Relaxed structures: P63/mmc NiSb(10-11) on Fm-3m NaCl(100)

2 cells of NiSb(10-11) on 3 of NaCl(100), with [1-210] along [011]; the film is strained by +0.3% and −3.9% in the plane and +1.8% along its normal. The learned potential PET-MAD placed the film on the substrate, for up to three pairs of terminations. DFT then relaxed up to 6 Å on each side of the interface, with the rest of the substrate held and the rest of the film rigid, and the same atoms of each slab alone.

The interface (21 Cl, 21 Na, 20 Ni and 20 Sb atoms), relaxed in r2SCAN+rVV10:
82
Lattice="3.9255 0 0 0 11.7764 0 0 0 46.08" pbc="T T F"
Cl 1.966 1.96 7.041
Cl 1.966 5.886 7.041
Cl 1.966 9.811 7.041
Na 0.003 -0.001 7.147
Na 0.003 3.925 7.147
Na 0.003 7.85 7.147
Cl 0.003 -0.001 9.886
Na 1.974 1.968 9.855
Cl 0.003 3.925 9.886
Na 1.974 5.893 9.855
Cl 0.003 7.85 9.886
Na 1.974 9.819 9.855
Na 0 0 12.653
Cl 1.963 1.963 12.653
Na 0 3.925 12.653
Cl 1.963 5.888 12.653
Na 0 7.851 12.653
Cl 1.963 9.814 12.653
Cl 0 0 15.429
Na 1.963 1.963 15.429
Cl 0 3.925 15.429
Na 1.963 5.888 15.429
Cl 0 7.851 15.429
Na 1.963 9.814 15.429
Na 0 0 18.205
Cl 1.963 1.963 18.205
Na 0 3.925 18.205
Cl 1.963 5.888 18.205
Na 0 7.851 18.205
Cl 1.963 9.814 18.205
Na 1.95 1.976 20.898
Cl 3.894 11.745 20.948
Cl 0.005 3.962 20.956
Na 1.966 5.882 21.019
Na 1.929 9.815 21.033
Cl 3.909 7.852 21.15
Cl 1.961 1.993 23.544
Na 3.806 0.157 23.685
Na 0.07 3.785 23.757
Cl 2.074 5.76 23.895
Cl 1.751 9.943 23.938
Na 3.916 7.851 24.044
Ni 2.713 5.084 26.056
Ni 1.054 10.772 26.054
Sb 0.85 1.312 26.982
Sb 2.936 7.275 27.177
Ni 2.774 2.927 27.421
Sb 0.779 4.516 27.458
Ni 0.99 8.818 27.541
Sb 2.995 10.446 27.516
Ni 2.863 0.865 28.756
Ni 0.939 6.729 28.809
Sb 2.87 3.062 29.977
Sb 0.921 8.96 30.035
Ni 0.903 4.668 30.137
Ni 2.889 10.588 30.175
Sb 0.915 0.445 30.382
Sb 2.882 6.3 30.417
Ni 0.917 2.662 31.621
Ni 2.88 8.55 31.621
Sb 0.916 4.888 32.822
Sb 2.879 10.777 32.822
Ni 0.917 0.619 33.058
Ni 2.88 6.507 33.058
Sb 2.879 2.238 33.293
Sb 0.916 8.127 33.293
Ni 2.879 4.478 34.473
Ni 0.917 10.366 34.473
Sb 0.914 0.809 35.718
Sb 2.877 6.698 35.718
Ni 2.879 2.45 35.919
Ni 0.916 8.338 35.919
Sb 0.917 4.057 36.113
Sb 2.879 9.945 36.113
Ni 2.875 0.422 37.345
Ni 0.912 6.31 37.345
Sb 2.875 2.648 38.595
Ni 0.913 4.183 38.58
Sb 0.912 8.536 38.595
Ni 2.876 10.071 38.58
Sb 2.875 5.793 39.063
Sb 0.912 11.682 39.063

The strained slab of P63/mmc NiSb(10-11) alone (20 Ni and 20 Sb atoms), relaxed in r2SCAN+rVV10:
40
Lattice="3.9255 0 0 0 11.7764 0 0 0 25.92" pbc="T T F"
Ni 2.878 5.013 6.509
Ni 0.916 10.902 6.509
Sb 0.916 1.404 7.329
Sb 2.879 7.292 7.328
Ni 2.879 2.939 7.832
Ni 0.916 8.827 7.832
Sb 0.916 4.546 7.852
Sb 2.879 10.434 7.852
Ni 2.878 0.872 9.107
Ni 0.916 6.76 9.107
Sb 2.879 3.085 10.347
Sb 0.916 8.973 10.347
Ni 0.916 4.712 10.504
Ni 2.879 10.6 10.504
Sb 0.916 0.46 10.719
Sb 2.879 6.348 10.719
Ni 0.916 2.689 11.954
Ni 2.879 8.578 11.954
Sb 0.916 4.916 13.154
Sb 2.879 10.805 13.154
Ni 0.917 0.647 13.39
Ni 2.879 6.535 13.39
Sb 2.879 2.266 13.625
Sb 0.916 8.155 13.625
Ni 2.879 4.506 14.805
Ni 0.916 10.394 14.805
Sb 0.913 0.838 16.05
Sb 2.876 6.726 16.05
Ni 2.878 2.478 16.251
Ni 0.916 8.366 16.251
Sb 0.916 4.085 16.445
Sb 2.879 9.973 16.445
Ni 2.874 0.45 17.678
Ni 0.912 6.338 17.678
Sb 2.874 2.676 18.928
Ni 0.913 4.21 18.913
Sb 0.912 8.564 18.928
Ni 2.875 10.099 18.913
Sb 2.875 5.822 19.395
Sb 0.912 11.71 19.395

The interface (21 Cl, 21 Na, 20 Ni and 20 Sb atoms), relaxed in r2SCAN+rVV10:
82
Lattice="3.9255 0 0 0 11.7764 0 0 0 46.08" pbc="T T F"
Cl 1.966 1.96 6.648
Cl 1.966 5.886 6.648
Cl 1.966 9.811 6.648
Na 0.003 -0.001 6.754
Na 0.003 3.925 6.754
Na 0.003 7.85 6.754
Cl 0.003 -0.001 9.493
Na 1.974 1.968 9.461
Cl 0.003 3.925 9.493
Na 1.974 5.893 9.461
Cl 0.003 7.85 9.493
Na 1.974 9.819 9.461
Na 0 0 12.26
Cl 1.963 1.963 12.26
Na 0 3.925 12.26
Cl 1.963 5.888 12.26
Na 0 7.851 12.26
Cl 1.963 9.814 12.26
Cl 0 0 15.035
Na 1.963 1.963 15.035
Cl 0 3.925 15.035
Na 1.963 5.888 15.035
Cl 0 7.851 15.035
Na 1.963 9.814 15.035
Na 0 0 17.811
Cl 1.963 1.963 17.811
Na 0 3.925 17.811
Cl 1.963 5.888 17.811
Na 0 7.851 17.811
Cl 1.963 9.814 17.811
Na 1.96 1.964 20.56
Cl 3.923 3.932 20.586
Na 1.959 5.88 20.612
Cl 3.923 7.846 20.582
Na 1.961 9.812 20.611
Cl 3.924 11.765 20.568
Cl 1.965 1.945 23.287
Na 3.922 7.839 23.315
Na 3.924 11.751 23.319
Na 3.922 3.926 23.374
Cl 1.958 5.877 23.421
Cl 1.958 9.809 23.41
Sb 3.845 8.084 26.639
Sb 1.879 2.197 26.678
Sb 3.845 11.208 27.044
Ni 3.843 3.777 27.099
Sb 1.881 5.296 27.059
Ni 1.882 9.682 27.093
Ni 3.842 1.637 28.333
Ni 1.882 7.507 28.276
Sb 3.845 3.857 29.577
Sb 1.881 9.732 29.559
Ni 1.882 5.465 29.744
Ni 3.844 11.34 29.716
Sb 1.881 1.209 29.94
Sb 3.845 7.103 29.909
Ni 1.882 3.423 31.208
Ni 3.844 9.305 31.193
Sb 1.882 5.662 32.368
Sb 3.844 11.551 32.368
Ni 1.882 1.393 32.604
Ni 3.845 7.281 32.604
Sb 3.844 3.012 32.839
Sb 1.882 8.901 32.839
Ni 3.845 5.24 34.041
Ni 1.882 11.128 34.041
Sb 1.879 1.58 35.249
Sb 3.842 7.469 35.249
Ni 3.845 3.203 35.469
Ni 1.882 9.091 35.469
Sb 1.881 4.835 35.656
Sb 3.844 10.723 35.656
Ni 3.839 1.177 36.883
Ni 1.876 7.065 36.883
Sb 3.843 3.404 38.117
Sb 1.88 9.292 38.117
Ni 1.881 5.013 38.186
Ni 3.844 10.901 38.186
Sb 1.881 0.648 38.662
Sb 3.844 6.536 38.662
Ni 1.878 2.913 39.473
Ni 3.841 8.801 39.473

The strained slab of P63/mmc NiSb(10-11) alone (20 Ni and 20 Sb atoms), relaxed in r2SCAN+rVV10:
40
Lattice="3.9255 0 0 0 11.7764 0 0 0 25.92" pbc="T T F"
Sb 1.882 2.218 6.542
Sb 3.845 8.106 6.542
Ni 3.845 3.8 7.027
Sb 1.882 5.317 6.996
Ni 1.882 9.688 7.027
Sb 3.845 11.205 6.996
Ni 3.845 1.644 8.216
Ni 1.882 7.532 8.216
Sb 3.845 3.865 9.495
Sb 1.883 9.754 9.495
Ni 1.883 5.477 9.661
Ni 3.845 11.366 9.661
Sb 1.883 1.231 9.841
Sb 3.845 7.12 9.841
Ni 1.883 3.436 11.125
Ni 3.845 9.324 11.125
Sb 1.883 5.682 12.293
Sb 3.846 11.57 12.293
Ni 1.883 1.413 12.529
Ni 3.846 7.301 12.529
Sb 3.845 3.032 12.764
Sb 1.883 8.921 12.764
Ni 3.846 5.26 13.966
Ni 1.883 11.148 13.966
Sb 1.88 1.6 15.174
Sb 3.843 7.488 15.174
Ni 3.846 3.223 15.394
Ni 1.883 9.111 15.394
Sb 1.882 4.855 15.581
Sb 3.845 10.743 15.581
Ni 3.84 1.196 16.808
Ni 1.877 7.085 16.808
Sb 3.844 3.424 18.042
Sb 1.881 9.312 18.042
Ni 1.882 5.033 18.111
Ni 3.845 10.921 18.111
Sb 1.882 0.667 18.587
Sb 3.845 6.556 18.587
Ni 1.879 2.933 19.398
Ni 3.842 8.821 19.398
